Relaxed crystal structures

Pb2SeI2 (R-3m), relaxed in r2SCAN+rVV10:
{"group": "R-3m", "cell": {"a": 4.444, "c": 31.993}, "sites": [["Pb", "6c", 0, 0, 0.3872], ["Se", "3a", 0, 0, 0], ["I", "6c", 0, 0, 0.2185]]}

Bi2Te2Se (R-3m), relaxed in r2SCAN+rVV10:
{"group": "R-3m", "cell": {"a": 4.302, "c": 30.935}, "sites": [["Bi", "6c", 0, 0, 0.3931], ["Se", "3a", 0, 0, 0], ["Te", "6c", 0, 0, 0.2168]]}

Bi2Se3 (R-3m), relaxed in r2SCAN+rVV10:
{"group": "R-3m", "cell": {"a": 4.144, "c": 29.347}, "sites": [["Bi", "6c", 0, 0, 0.3992], ["Se", "3a", 0, 0, 0], ["Se", "6c", 0, 0, 0.2145]]}

Sb2Te2Se (R-3m), relaxed in r2SCAN+rVV10:
{"group": "R-3m", "cell": {"a": 4.199, "c": 30.501}, "sites": [["Sb", "6c", 0, 0, 0.3919], ["Se", "3a", 0, 0, 0], ["Te", "6c", 0, 0, 0.218]]}

Bi2S3 (R-3m), relaxed in r2SCAN+rVV10:
{"group": "R-3m", "cell": {"a": 4.017, "c": 28.092}, "sites": [["Bi", "6c", 0, 0, 0.3997], ["S", "3a", 0, 0, 0], ["S", "6c", 0, 0, 0.2161]]}

SnBr2 (P-3m1), relaxed in r2SCAN+rVV10:
{"group": "P-3m1", "cell": {"a": 4.3, "c": 6.327}, "sites": [["Sn", "1a", 0, 0, 0], ["Br", "2d", "1/3", "2/3", 0.2646]]}

Ge2TeI2 (R-3m), relaxed in r2SCAN+rVV10:
{"group": "R-3m", "cell": {"a": 4.211, "c": 30.987}, "sites": [["Ge", "6c", 0, 0, 0.3885], ["Te", "3a", 0, 0, 0], ["I", "6c", 0, 0, 0.2211]]}
